Relaxed structures from a DFT study of O2 adsorbed on β-Si3N4(0001) with 6.0 NH2 and 6.0 NH per nm²

They can include metastable forms and reference structures, such as a clean host or a free molecule. Learned potentials proposed many of the starting structures, and made any amorphous part.

A slab (H45N69O2Si45, net moment 2 μB), relaxed in r2SCAN+rVV10 with the first 60 atoms held:
161
Lattice="13.1581 0 0 -6.5791 11.3953 0 0 0 26" pbc="T T F"
H 10.907 0.976 5
H 6.859 1.361 5
H 1.971 1.461 5
H 4.328 4.775 5
H 0.28 5.159 5
H 8.55 5.26 5
H -2.251 8.573 5
H 6.859 8.957 5
H 1.971 9.058 5
H 4.546 1.866 5.36
H -0.657 2.727 5.36
H 9.268 3.005 5.359
H -2.033 5.664 5.36
H 5.922 6.525 5.36
H 2.689 6.803 5.359
H 4.546 9.463 5.36
H -0.657 10.323 5.36
H -3.89 10.602 5.359
N 8.772 0 6.197
Si 10.487 0.212 6.197
Si 7.731 1.379 6.197
Si 1.52 2.207 6.197
N -0.203 2.392 6.197
N 4.609 2.426 6.197
N 8.752 2.779 6.197
N 2.193 3.798 6.197
Si 3.908 4.011 6.197
Si 1.152 5.177 6.197
Si 8.099 6.006 6.197
N -1.97 6.225 6.197
N 6.376 6.191 6.197
N 2.173 6.577 6.197
N -4.386 7.597 6.197
Si -2.672 7.809 6.197
Si 7.731 8.975 6.197
Si 1.52 9.804 6.197
N -0.203 9.989 6.197
N 4.609 10.023 6.197
N -4.406 10.375 6.197
N 4.386 0 7.649
N 10.985 1.02 7.649
N 1.97 1.372 7.649
N 6.782 1.406 7.649
Si 5.059 1.591 7.649
Si -1.152 2.42 7.649
Si 9.251 3.586 7.649
N -2.193 3.799 7.649
N 4.406 4.818 7.649
N 0.203 5.205 7.649
N 8.549 5.171 7.649
Si -1.52 5.389 7.649
Si 5.427 6.218 7.649
Si 2.672 7.384 7.649
N 4.386 7.597 7.649
N -2.173 8.617 7.649
N 1.97 8.969 7.649
N 6.782 9.003 7.649
Si 5.059 9.188 7.649
Si -1.152 10.017 7.649
Si -3.908 11.183 7.649
N 8.772 0 9.131
Si 10.493 0.2 9.102
Si 7.738 1.39 9.102
Si 1.506 2.208 9.102
N -0.219 2.391 9.095
N 4.617 2.413 9.095
N 8.76 2.792 9.094
N 2.193 3.798 9.131
Si 3.914 3.999 9.102
Si 1.159 5.189 9.102
Si 8.085 6.006 9.102
N -1.962 6.212 9.095
N 6.36 6.19 9.095
N 2.181 6.591 9.095
N -4.386 7.597 9.131
Si -2.665 7.797 9.102
Si 7.738 8.987 9.102
Si 1.506 9.805 9.102
N -0.219 9.989 9.095
N 4.617 10.01 9.095
N -4.399 10.389 9.095
N 4.386 0 10.65
N 10.99 1.002 10.557
N 1.952 1.376 10.557
N 6.795 1.42 10.556
Si 5.075 1.587 10.557
Si -1.163 2.408 10.556
Si 9.247 3.602 10.555
N -2.193 3.798 10.647
N 4.411 4.801 10.557
N 0.216 5.218 10.556
N 8.531 5.175 10.556
Si -1.504 5.385 10.556
Si 5.415 6.207 10.557
Si 2.667 7.4 10.557
N 4.386 7.597 10.649
N -2.168 8.599 10.556
N 1.951 8.973 10.557
N 6.795 9.017 10.557
Si 5.075 9.184 10.557
Si -1.164 10.005 10.557
Si -3.912 11.199 10.557
N -0.158 2.42 11.938
N 4.562 2.452 11.939
N 8.755 2.725 11.937
N -2.018 6.249 11.937
N 6.421 6.218 11.938
N 2.174 6.524 11.939
N -0.158 10.018 11.94
N 4.562 10.049 11.939
N -4.404 10.321 11.939
Si 10.476 0.227 12.02
Si 7.725 1.364 12.018
Si 1.536 2.21 12.019
Si 3.897 4.025 12.02
Si 1.144 5.162 12.02
Si 8.116 6.006 12.019
Si -2.683 7.821 12.018
Si 7.723 8.959 12.02
Si 1.537 9.806 12.02
N 8.772 0.001 12.183
N 2.193 3.799 12.184
N -4.387 7.596 12.183
H 4.145 1.819 12.621
H 9.511 2.681 12.619
H -0.498 3.097 12.62
H -2.434 5.616 12.62
H 2.93 6.48 12.621
H 6.082 6.895 12.621
H 4.145 9.416 12.621
H -3.648 10.276 12.621
H -0.495 10.7 12.619
N 10.916 1.129 13.427
N 6.724 1.297 13.425
N 2.098 1.378 13.426
N 4.337 4.927 13.428
N 0.142 5.091 13.427
N 8.677 5.175 13.427
N -2.241 8.722 13.425
N 6.723 8.889 13.428
N 2.096 8.975 13.429
H 1.793 0.425 13.562
H 11.896 1.333 13.561
H 6.059 2.044 13.561
H 8.365 4.223 13.56
H 5.317 5.132 13.562
H -0.525 5.838 13.56
H 1.782 8.024 13.561
H -1.262 8.931 13.556
H 6.055 9.636 13.561
H 10.485 0.806 14.282
H 7.218 1.078 14.28
H 2.048 1.912 14.282
H 3.905 4.605 14.282
H 0.637 4.879 14.282
H 8.612 5.709 14.282
H -2.669 8.398 14.281
H 7.218 8.678 14.282
H 2.023 9.509 14.284
O -2.239 11.351 15.331
O -1.255 10.777 15.726

A slab (H45N69O2Si45, net moment 2 μB), relaxed in r2SCAN+rVV10 with the first 60 atoms held:
161
Lattice="13.1581 0 0 -6.5791 11.3953 0 0 0 26" pbc="T T F"
H 10.907 0.976 5
H 6.859 1.361 5
H 1.971 1.461 5
H 4.328 4.775 5
H 0.28 5.159 5
H 8.55 5.26 5
H -2.251 8.573 5
H 6.859 8.957 5
H 1.971 9.058 5
H 4.546 1.866 5.36
H -0.657 2.727 5.36
H 9.268 3.005 5.359
H -2.033 5.664 5.36
H 5.922 6.525 5.36
H 2.689 6.803 5.359
H 4.546 9.463 5.36
H -0.657 10.323 5.36
H -3.89 10.602 5.359
N 8.772 0 6.197
Si 10.487 0.212 6.197
Si 7.731 1.379 6.197
Si 1.52 2.207 6.197
N -0.203 2.392 6.197
N 4.609 2.426 6.197
N 8.752 2.779 6.197
N 2.193 3.798 6.197
Si 3.908 4.011 6.197
Si 1.152 5.177 6.197
Si 8.099 6.006 6.197
N -1.97 6.225 6.197
N 6.376 6.191 6.197
N 2.173 6.577 6.197
N -4.386 7.597 6.197
Si -2.672 7.809 6.197
Si 7.731 8.975 6.197
Si 1.52 9.804 6.197
N -0.203 9.989 6.197
N 4.609 10.023 6.197
N -4.406 10.375 6.197
N 4.386 0 7.649
N 10.985 1.02 7.649
N 1.97 1.372 7.649
N 6.782 1.406 7.649
Si 5.059 1.591 7.649
Si -1.152 2.42 7.649
Si 9.251 3.586 7.649
N -2.193 3.799 7.649
N 4.406 4.818 7.649
N 0.203 5.205 7.649
N 8.549 5.171 7.649
Si -1.52 5.389 7.649
Si 5.427 6.218 7.649
Si 2.672 7.384 7.649
N 4.386 7.597 7.649
N -2.173 8.617 7.649
N 1.97 8.969 7.649
N 6.782 9.003 7.649
Si 5.059 9.188 7.649
Si -1.152 10.017 7.649
Si -3.908 11.183 7.649
N 8.772 0 9.131
Si 10.493 0.2 9.102
Si 7.738 1.39 9.102
Si 1.506 2.208 9.102
N -0.219 2.392 9.095
N 4.617 2.413 9.096
N 8.76 2.792 9.095
N 2.193 3.798 9.131
Si 3.914 3.998 9.102
Si 1.159 5.189 9.102
Si 8.085 6.006 9.102
N -1.962 6.212 9.095
N 6.36 6.19 9.095
N 2.181 6.59 9.095
N -4.386 7.597 9.131
Si -2.665 7.797 9.102
Si 7.738 8.987 9.102
Si 1.506 9.805 9.102
N -0.219 9.989 9.095
N 4.617 10.01 9.095
N -4.399 10.389 9.095
N 10.991 1.002 10.556
N 1.952 1.376 10.556
N 6.795 1.42 10.557
Si 5.075 1.588 10.558
Si -1.164 2.409 10.556
Si 9.246 3.602 10.556
N -2.193 3.799 10.648
N 4.411 4.8 10.557
N 0.216 5.218 10.556
N 8.531 5.175 10.556
Si -1.504 5.386 10.556
Si 5.416 6.206 10.557
Si 2.667 7.4 10.556
N 4.386 7.596 10.649
N -2.168 8.6 10.557
N 1.952 8.973 10.556
N 6.795 9.016 10.556
Si 5.075 9.183 10.556
Si -1.163 10.005 10.557
Si -3.912 11.198 10.556
N 4.386 0.001 10.65
N -0.159 2.422 11.937
N 4.561 2.453 11.941
N 8.755 2.725 11.938
N 6.422 6.218 11.938
N -2.017 6.251 11.938
N 2.173 6.524 11.938
N -0.157 10.017 11.938
N 4.563 10.049 11.938
N -4.405 10.321 11.938
Si 10.478 0.227 12.019
Si 7.726 1.362 12.018
Si 1.536 2.209 12.018
Si 3.897 4.027 12.02
Si 1.144 5.161 12.019
Si 8.116 6.007 12.02
Si -2.682 7.824 12.02
Si 7.723 8.959 12.019
Si 1.538 9.806 12.019
N 8.773 -0.001 12.183
N 2.192 3.798 12.184
N -4.386 7.597 12.184
H 4.145 1.82 12.624
H 9.512 2.68 12.62
H -0.497 3.1 12.619
H -2.433 5.618 12.621
H 2.931 6.478 12.619
H 6.082 6.894 12.621
H 4.145 9.416 12.62
H -3.649 10.277 12.621
H -0.496 10.694 12.621
N 10.918 1.129 13.427
N 6.723 1.294 13.424
N 2.09 1.373 13.427
N 4.333 4.934 13.425
N 0.144 5.09 13.428
N 8.677 5.175 13.427
N -2.241 8.726 13.427
N 6.723 8.89 13.428
N 2.099 8.974 13.427
H 1.771 0.422 13.55
H 11.897 1.335 13.559
H 6.053 2.039 13.551
H 8.365 4.223 13.56
H 5.311 5.14 13.568
H -0.523 5.836 13.565
H 1.787 8.022 13.56
H -1.261 8.931 13.56
H 6.054 9.635 13.56
H 10.488 0.805 14.282
H 7.214 1.086 14.283
H 2.001 1.906 14.281
H 3.884 4.634 14.278
H 0.639 4.874 14.282
H 8.613 5.709 14.282
H -2.672 8.403 14.282
H 7.218 8.679 14.282
H 2.034 9.508 14.282
O 4.556 1.943 15.682
O 3.726 2.744 16.033

A slab (H45N69O2Si45, net moment 2 μB), relaxed in r2SCAN+rVV10 with the first 60 atoms held:
161
Lattice="13.1581 0 0 -6.5791 11.3953 0 0 0 26" pbc="T T F"
H 10.907 0.976 5
H 6.859 1.361 5
H 1.971 1.461 5
H 4.328 4.775 5
H 0.28 5.159 5
H 8.55 5.26 5
H -2.251 8.573 5
H 6.859 8.957 5
H 1.971 9.058 5
H 4.546 1.866 5.36
H -0.657 2.727 5.36
H 9.268 3.005 5.359
H -2.033 5.664 5.36
H 5.922 6.525 5.36
H 2.689 6.803 5.359
H 4.546 9.463 5.36
H -0.657 10.323 5.36
H -3.89 10.602 5.359
N 8.772 0 6.197
Si 10.487 0.212 6.197
Si 7.731 1.379 6.197
Si 1.52 2.207 6.197
N -0.203 2.392 6.197
N 4.609 2.426 6.197
N 8.752 2.779 6.197
N 2.193 3.798 6.197
Si 3.908 4.011 6.197
Si 1.152 5.177 6.197
Si 8.099 6.006 6.197
N -1.97 6.225 6.197
N 6.376 6.191 6.197
N 2.173 6.577 6.197
N -4.386 7.597 6.197
Si -2.672 7.809 6.197
Si 7.731 8.975 6.197
Si 1.52 9.804 6.197
N -0.203 9.989 6.197
N 4.609 10.023 6.197
N -4.406 10.375 6.197
N 4.386 0 7.649
N 10.985 1.02 7.649
N 1.97 1.372 7.649
N 6.782 1.406 7.649
Si 5.059 1.591 7.649
Si -1.152 2.42 7.649
Si 9.251 3.586 7.649
N -2.193 3.799 7.649
N 4.406 4.818 7.649
N 0.203 5.205 7.649
N 8.549 5.171 7.649
Si -1.52 5.389 7.649
Si 5.427 6.218 7.649
Si 2.672 7.384 7.649
N 4.386 7.597 7.649
N -2.173 8.617 7.649
N 1.97 8.969 7.649
N 6.782 9.003 7.649
Si 5.059 9.188 7.649
Si -1.152 10.017 7.649
Si -3.908 11.183 7.649
N 8.772 0 9.131
Si 10.493 0.2 9.102
Si 7.738 1.39 9.102
Si 1.506 2.208 9.102
N -0.219 2.392 9.095
N 4.617 2.413 9.095
N 8.759 2.792 9.095
N 2.193 3.798 9.131
Si 3.914 3.999 9.102
Si 1.159 5.189 9.102
Si 8.085 6.006 9.102
N -1.962 6.211 9.095
N 6.36 6.19 9.095
N 2.181 6.591 9.095
N -4.386 7.597 9.131
Si -2.665 7.797 9.102
Si 7.738 8.987 9.102
Si 1.506 9.805 9.102
N -0.219 9.989 9.095
N 4.617 10.01 9.095
N -4.399 10.389 9.095
N 4.386 0 10.65
N 10.99 1.002 10.556
N 1.952 1.376 10.556
N 6.795 1.42 10.557
Si 5.075 1.587 10.557
Si -1.164 2.408 10.556
Si 9.246 3.602 10.556
N -2.194 3.798 10.647
N 4.411 4.801 10.557
N 0.216 5.218 10.556
N 8.531 5.175 10.556
Si -1.504 5.385 10.555
Si 5.416 6.207 10.557
Si 2.667 7.4 10.556
N 4.386 7.597 10.649
N -2.168 8.599 10.556
N 1.952 8.973 10.556
N 6.795 9.017 10.557
Si 5.075 9.184 10.557
Si -1.163 10.005 10.557
Si -3.912 11.199 10.557
N -0.159 2.422 11.937
N 4.561 2.452 11.939
N 8.754 2.725 11.938
N -2.018 6.249 11.937
N 6.421 6.219 11.939
N 2.174 6.524 11.938
N -0.158 10.017 11.939
N 4.562 10.049 11.939
N -4.403 10.322 11.94
Si 10.477 0.227 12.02
Si 7.724 1.363 12.019
Si 1.535 2.211 12.018
Si 3.897 4.025 12.02
Si 1.144 5.162 12.019
Si 8.116 6.007 12.02
Si -2.681 7.822 12.018
Si 7.724 8.96 12.02
Si 1.537 9.806 12.02
N 8.772 0 12.184
N 2.192 3.799 12.183
N -4.386 7.597 12.183
H 4.144 1.819 12.621
H 9.51 2.681 12.62
H -0.499 3.099 12.619
H -2.435 5.616 12.619
H 2.93 6.479 12.621
H 6.082 6.896 12.621
H 4.146 9.416 12.621
H -3.644 10.273 12.619
H -0.497 10.694 12.621
N 10.917 1.129 13.427
N 6.724 1.293 13.426
N 2.094 1.379 13.425
N 4.337 4.927 13.428
N 0.143 5.092 13.427
N 8.677 5.175 13.427
N -2.239 8.722 13.425
N 6.724 8.891 13.429
N 2.098 8.974 13.428
H 1.785 0.426 13.556
H 11.897 1.334 13.56
H 6.051 2.034 13.562
H 8.364 4.224 13.561
H 5.317 5.132 13.561
H -0.526 5.837 13.56
H 1.786 8.023 13.561
H -1.259 8.925 13.56
H 6.057 9.638 13.56
H 10.486 0.807 14.282
H 7.211 1.069 14.282
H 2.027 1.911 14.281
H 3.906 4.604 14.282
H 0.638 4.881 14.282
H 8.613 5.71 14.282
H -2.675 8.403 14.28
H 7.223 8.687 14.284
H 2.035 9.509 14.282
O 4.378 0.054 15.322
O -3.191 10.887 15.719

A slab (H45N69O2Si45, net moment 2 μB), relaxed in r2SCAN+rVV10 with the first 60 atoms held:
161
Lattice="13.1581 0 0 -6.5791 11.3953 0 0 0 26" pbc="T T F"
H 10.907 0.976 5
H 6.859 1.361 5
H 1.971 1.461 5
H 4.328 4.775 5
H 0.28 5.159 5
H 8.55 5.26 5
H -2.251 8.573 5
H 6.859 8.957 5
H 1.971 9.058 5
H 4.546 1.866 5.36
H -0.657 2.727 5.36
H 9.268 3.005 5.359
H -2.033 5.664 5.36
H 5.922 6.525 5.36
H 2.689 6.803 5.359
H 4.546 9.463 5.36
H -0.657 10.323 5.36
H -3.89 10.602 5.359
N 8.772 0 6.197
Si 10.487 0.212 6.197
Si 7.731 1.379 6.197
Si 1.52 2.207 6.197
N -0.203 2.392 6.197
N 4.609 2.426 6.197
N 8.752 2.779 6.197
N 2.193 3.798 6.197
Si 3.908 4.011 6.197
Si 1.152 5.177 6.197
Si 8.099 6.006 6.197
N -1.97 6.225 6.197
N 6.376 6.191 6.197
N 2.173 6.577 6.197
N -4.386 7.597 6.197
Si -2.672 7.809 6.197
Si 7.731 8.975 6.197
Si 1.52 9.804 6.197
N -0.203 9.989 6.197
N 4.609 10.023 6.197
N -4.406 10.375 6.197
N 4.386 0 7.649
N 10.985 1.02 7.649
N 1.97 1.372 7.649
N 6.782 1.406 7.649
Si 5.059 1.591 7.649
Si -1.152 2.42 7.649
Si 9.251 3.586 7.649
N -2.193 3.799 7.649
N 4.406 4.818 7.649
N 0.203 5.205 7.649
N 8.549 5.171 7.649
Si -1.52 5.389 7.649
Si 5.427 6.218 7.649
Si 2.672 7.384 7.649
N 4.386 7.597 7.649
N -2.173 8.617 7.649
N 1.97 8.969 7.649
N 6.782 9.003 7.649
Si 5.059 9.188 7.649
Si -1.152 10.017 7.649
Si -3.908 11.183 7.649
N 8.772 0 9.131
Si 10.493 0.201 9.102
Si 7.738 1.39 9.102
Si 1.506 2.208 9.102
N -0.219 2.392 9.095
N 4.617 2.413 9.095
N 8.76 2.792 9.095
N 2.193 3.799 9.132
Si 3.914 3.999 9.102
Si 1.159 5.189 9.102
Si 8.085 6.006 9.102
N -1.962 6.212 9.095
N 6.36 6.19 9.095
N 2.181 6.59 9.095
N -4.386 7.597 9.131
Si -2.665 7.797 9.102
Si 7.738 8.987 9.102
Si 1.506 9.805 9.102
N -0.219 9.989 9.095
N 4.617 10.01 9.095
N -4.399 10.389 9.095
N 4.386 0 10.648
N 10.99 1.002 10.557
N 1.952 1.377 10.556
N 6.795 1.42 10.556
Si 5.075 1.587 10.557
Si -1.163 2.408 10.557
Si 9.246 3.601 10.556
N -2.193 3.798 10.648
N 4.412 4.801 10.556
N 0.216 5.218 10.556
N 8.531 5.174 10.556
Si -1.504 5.385 10.556
Si 5.416 6.207 10.556
Si 2.667 7.399 10.557
N 4.386 7.597 10.648
N -2.168 8.6 10.556
N 1.952 8.973 10.557
N 6.794 9.016 10.556
Si 5.075 9.184 10.556
Si -1.163 10.005 10.556
Si -3.912 11.199 10.556
N -0.157 2.42 11.938
N 4.561 2.452 11.938
N 8.753 2.724 11.938
N 6.423 6.221 11.937
N -2.02 6.251 11.937
N 2.175 6.522 11.938
N -0.157 10.017 11.938
N 4.562 10.049 11.938
N -4.405 10.321 11.937
Si 10.476 0.227 12.02
Si 7.723 1.363 12.019
Si 1.537 2.208 12.021
Si 3.898 4.026 12.02
Si 1.144 5.161 12.021
Si 8.117 6.008 12.019
Si -2.682 7.824 12.019
Si 7.723 8.959 12.019
Si 1.537 9.806 12.019
N 8.772 0 12.183
N 2.193 3.798 12.187
N -4.386 7.597 12.183
H 4.143 1.818 12.618
H 9.51 2.68 12.62
H -0.497 3.097 12.62
H -2.437 5.618 12.618
H 2.931 6.478 12.62
H 6.084 6.9 12.618
H 4.145 9.416 12.62
H -3.649 10.277 12.62
H -0.497 10.694 12.62
N 10.917 1.129 13.427
N 6.722 1.293 13.427
N 2.099 1.372 13.424
N 4.344 4.93 13.424
N 0.137 5.094 13.423
N 8.676 5.175 13.426
N -2.241 8.725 13.426
N 6.722 8.891 13.427
N 2.098 8.973 13.427
H 5.325 5.14 13.543
H -0.534 5.839 13.547
H 1.787 0.421 13.559
H 11.896 1.335 13.561
H 6.053 2.039 13.56
H 8.364 4.224 13.559
H 1.786 8.021 13.559
H -1.261 8.931 13.558
H 6.055 9.637 13.56
H 10.485 0.807 14.282
H 7.216 1.081 14.282
H 2.064 1.906 14.28
H 3.929 4.598 14.283
H 0.621 4.883 14.284
H 8.612 5.709 14.282
H -2.67 8.402 14.282
H 7.217 8.678 14.282
H 2.034 9.507 14.282
O 2.671 3.513 16.116
O 1.755 4.256 16.377

A slab (H45N69O2Si45), relaxed in r2SCAN+rVV10 with the first 60 atoms held:
161
Lattice="13.1581 0 0 -6.5791 11.3953 0 0 0 26" pbc="T T F"
H 10.907 0.976 5
H 6.859 1.361 5
H 1.971 1.461 5
H 4.328 4.775 5
H 0.28 5.159 5
H 8.55 5.26 5
H -2.251 8.573 5
H 6.859 8.957 5
H 1.971 9.058 5
H 4.546 1.866 5.36
H -0.657 2.727 5.36
H 9.268 3.005 5.359
H -2.033 5.664 5.36
H 5.922 6.525 5.36
H 2.689 6.803 5.359
H 4.546 9.463 5.36
H -0.657 10.323 5.36
H -3.89 10.602 5.359
N 8.772 0 6.197
Si 10.487 0.212 6.197
Si 7.731 1.379 6.197
Si 1.52 2.207 6.197
N -0.203 2.392 6.197
N 4.609 2.426 6.197
N 8.752 2.779 6.197
N 2.193 3.798 6.197
Si 3.908 4.011 6.197
Si 1.152 5.177 6.197
Si 8.099 6.006 6.197
N -1.97 6.225 6.197
N 6.376 6.191 6.197
N 2.173 6.577 6.197
N -4.386 7.597 6.197
Si -2.672 7.809 6.197
Si 7.731 8.975 6.197
Si 1.52 9.804 6.197
N -0.203 9.989 6.197
N 4.609 10.023 6.197
N -4.406 10.375 6.197
N 4.386 0 7.649
N 10.985 1.02 7.649
N 1.97 1.372 7.649
N 6.782 1.406 7.649
Si 5.059 1.591 7.649
Si -1.152 2.42 7.649
Si 9.251 3.586 7.649
N -2.193 3.799 7.649
N 4.406 4.818 7.649
N 0.203 5.205 7.649
N 8.549 5.171 7.649
Si -1.52 5.389 7.649
Si 5.427 6.218 7.649
Si 2.672 7.384 7.649
N 4.386 7.597 7.649
N -2.173 8.617 7.649
N 1.97 8.969 7.649
N 6.782 9.003 7.649
Si 5.059 9.188 7.649
Si -1.152 10.017 7.649
Si -3.908 11.183 7.649
N 8.772 0.001 9.133
Si 10.494 0.2 9.104
Si 7.737 1.391 9.103
Si 1.504 2.205 9.102
N -0.22 2.388 9.096
N 4.618 2.413 9.098
N 8.76 2.792 9.094
N 2.188 3.796 9.123
Si 3.907 3.996 9.093
Si 1.156 5.186 9.102
Si 8.09 6.008 9.101
N -1.96 6.213 9.095
N 6.363 6.19 9.095
N 2.177 6.59 9.091
N -4.384 7.599 9.129
Si -2.664 7.799 9.103
Si 7.739 8.987 9.103
Si 1.505 9.807 9.101
N -0.22 9.991 9.097
N 4.616 10.008 9.097
N -4.398 10.39 9.097
N 4.391 4.812 10.537
N 8.55 5.18 10.55
Si 2.668 7.4 10.546
N 10.991 1.001 10.559
N 1.956 1.378 10.557
N 6.796 1.419 10.56
Si 5.077 1.597 10.566
Si -1.161 2.406 10.56
Si 9.249 3.602 10.555
N 0.214 5.216 10.556
Si -1.506 5.386 10.557
Si 5.417 6.202 10.553
N -2.169 8.604 10.558
N 1.955 8.975 10.554
N 6.793 9.007 10.556
Si 5.076 9.18 10.557
Si -1.165 10.01 10.561
Si -3.914 11.197 10.562
N 4.386 0.008 10.665
N -2.19 3.796 10.65
N 4.385 7.593 10.654
N -0.153 2.416 11.942
N 8.755 2.725 11.935
N 6.428 6.165 11.92
N -2.016 6.252 11.939
N 2.162 6.525 11.924
N -0.154 10.015 11.942
N 4.566 10.05 11.938
N -4.417 10.317 11.939
Si 10.48 0.227 12.024
Si 7.727 1.364 12.023
Si 1.542 2.209 12.021
N 4.579 2.484 11.951
Si 3.883 4.04 11.994
Si 1.136 5.159 12.023
Si 8.118 5.995 12.019
Si -2.687 7.824 12.019
Si 7.714 8.947 12.024
Si 1.541 9.804 12.016
N 2.195 3.802 12.165
N 8.768 7.589 12.182
N 2.196 11.391 12.191
H 4.162 1.854 12.637
H 9.5 2.702 12.629
H -0.491 3.089 12.629
H -2.436 5.619 12.619
H 2.895 6.532 12.62
H 4.192 9.416 12.64
H -3.667 10.28 12.629
H -0.49 10.697 12.622
H 5.997 6.6 12.726
O 4.418 4.953 13.307
N 10.92 1.123 13.432
N 6.728 1.297 13.432
N 2.122 1.396 13.428
N 0.149 5.087 13.435
N 8.683 5.173 13.431
N -2.25 8.727 13.427
N 2.074 8.945 13.438
N 6.723 8.899 13.446
H 1.809 0.453 13.602
H 11.897 1.336 13.573
H 6.084 2.061 13.579
H 8.323 4.243 13.589
H -0.537 5.818 13.557
H 1.636 8.04 13.56
H -1.271 8.939 13.558
H 6.112 9.692 13.588
H 10.476 0.822 14.287
H 7.225 1.07 14.282
H 2.127 1.958 14.268
H 0.68 4.93 14.281
H 8.626 5.729 14.274
H -2.674 8.398 14.283
H 7.255 8.704 14.285
H 1.954 9.501 14.277
O 3.291 5.152 14.414
H 3.624 7.073 14.576
N 3.626 6.215 15.132
H 4.52 6.078 15.598

A slab (H45N69O2Si45, net moment 2 μB), relaxed in r2SCAN+rVV10 with the first 60 atoms held:
161
Lattice="13.1581 0 0 -6.5791 11.3953 0 0 0 26" pbc="T T F"
H 10.91 0.98 5
H 6.86 1.36 5
H 1.97 1.46 5
H 4.33 4.78 5
H 0.28 5.16 5
H 8.55 5.26 5
H -2.25 8.57 5
H 6.86 8.96 5
H 1.97 9.06 5
H 4.55 1.87 5.36
H -0.66 2.73 5.36
H 9.27 3 5.36
H -2.03 5.66 5.36
H 5.92 6.52 5.36
H 2.69 6.8 5.36
H 4.55 9.46 5.36
H -0.66 10.32 5.36
H -3.89 10.6 5.36
N 8.77 0 6.2
Si 10.49 0.21 6.2
Si 7.73 1.38 6.2
Si 1.52 2.21 6.2
N -0.2 2.39 6.2
N 4.61 2.43 6.2
N 8.75 2.78 6.2
N 2.19 3.8 6.2
Si 3.91 4.01 6.2
Si 1.15 5.18 6.2
Si 8.1 6.01 6.2
N -1.97 6.22 6.2
N 6.38 6.19 6.2
N 2.17 6.58 6.2
N 8.768 7.6 6.2
Si -2.67 7.81 6.2
Si 7.73 8.98 6.2
Si 1.52 9.8 6.2
N -0.2 9.99 6.2
N 4.61 10.02 6.2
N -4.41 10.38 6.2
N 4.39 0 7.65
N 10.98 1.02 7.65
N 1.97 1.37 7.65
N 6.78 1.41 7.65
Si 5.06 1.59 7.65
Si -1.15 2.42 7.65
Si 9.25 3.59 7.65
N -2.19 3.8 7.65
N 4.41 4.82 7.65
N 0.2 5.2 7.65
N 8.55 5.17 7.65
Si -1.52 5.39 7.65
Si 5.43 6.22 7.65
Si 2.67 7.38 7.65
N 4.39 7.6 7.65
N -2.17 8.62 7.65
N 1.97 8.97 7.65
N 6.78 9 7.65
Si 5.06 9.19 7.65
Si -1.15 10.02 7.65
Si -3.91 11.18 7.65
N 8.771 0.001 9.133
Si 10.491 0.201 9.104
Si 7.737 1.392 9.103
Si 1.507 2.207 9.103
N -0.218 2.39 9.096
N 4.617 2.413 9.096
N 8.759 2.794 9.096
N 2.194 3.798 9.131
Si 3.915 3.999 9.103
Si 1.158 5.186 9.103
Si 8.086 6.006 9.104
N -1.961 6.213 9.095
N 6.362 6.191 9.097
N 2.18 6.589 9.096
N -4.385 7.597 9.132
Si -2.664 7.799 9.103
Si 7.737 8.986 9.104
Si 1.506 9.806 9.103
N -0.219 9.989 9.097
N 4.617 10.012 9.096
N -4.399 10.388 9.097
N 10.989 1.003 10.558
N 1.952 1.376 10.558
N 6.795 1.421 10.558
Si 5.075 1.587 10.558
Si -1.164 2.408 10.557
Si 9.246 3.602 10.557
N -2.193 3.799 10.648
N 4.412 4.801 10.558
N 0.215 5.217 10.557
N 8.532 5.175 10.558
Si -1.504 5.385 10.556
Si 5.416 6.207 10.558
Si 2.667 7.4 10.557
N 4.386 7.597 10.649
N -2.168 8.6 10.558
N 1.952 8.973 10.557
N 6.795 9.016 10.558
Si 5.075 9.184 10.557
Si -1.163 10.005 10.558
Si -3.912 11.198 10.558
N 4.386 0 10.651
N -0.159 2.421 11.939
N 4.561 2.452 11.94
N 8.754 2.725 11.939
N -2.017 6.249 11.938
N 6.422 6.219 11.94
N 2.174 6.524 11.939
N -0.157 10.017 11.94
N 4.562 10.049 11.94
N -4.404 10.322 11.941
Si 10.477 0.227 12.021
Si 7.724 1.363 12.02
Si 1.535 2.211 12.019
Si 3.897 4.026 12.02
Si 1.144 5.162 12.02
Si 8.116 6.008 12.021
Si -2.681 7.822 12.019
Si 7.724 8.96 12.021
Si 1.538 9.806 12.021
N 8.772 0 12.185
N 2.192 3.799 12.184
N -4.386 7.597 12.184
H 4.143 1.819 12.622
H 9.51 2.681 12.622
H -0.498 3.098 12.621
H -2.434 5.617 12.62
H 2.93 6.479 12.621
H 6.082 6.895 12.623
H 4.146 9.416 12.622
H -3.645 10.272 12.62
H -0.496 10.695 12.622
N 10.917 1.129 13.429
N 6.723 1.292 13.427
N 2.094 1.378 13.427
N 4.336 4.927 13.428
N 0.143 5.092 13.428
N 8.678 5.176 13.429
N -2.239 8.722 13.426
N 6.724 8.891 13.43
N 2.099 8.974 13.428
H 1.785 0.425 13.558
H 11.897 1.333 13.562
H 6.05 2.033 13.562
H 8.365 4.225 13.563
H 5.316 5.132 13.562
H -0.525 5.838 13.561
H 1.786 8.023 13.562
H -1.259 8.926 13.561
H 6.057 9.638 13.562
H 10.486 0.806 14.283
H 7.211 1.07 14.283
H 2.028 1.911 14.283
H 3.905 4.604 14.283
H 0.638 4.881 14.283
H 8.613 5.711 14.284
H -2.675 8.405 14.281
H 7.223 8.687 14.285
H 2.036 9.509 14.283
O 4.362 0.047 15.323
O -3.205 10.88 15.725
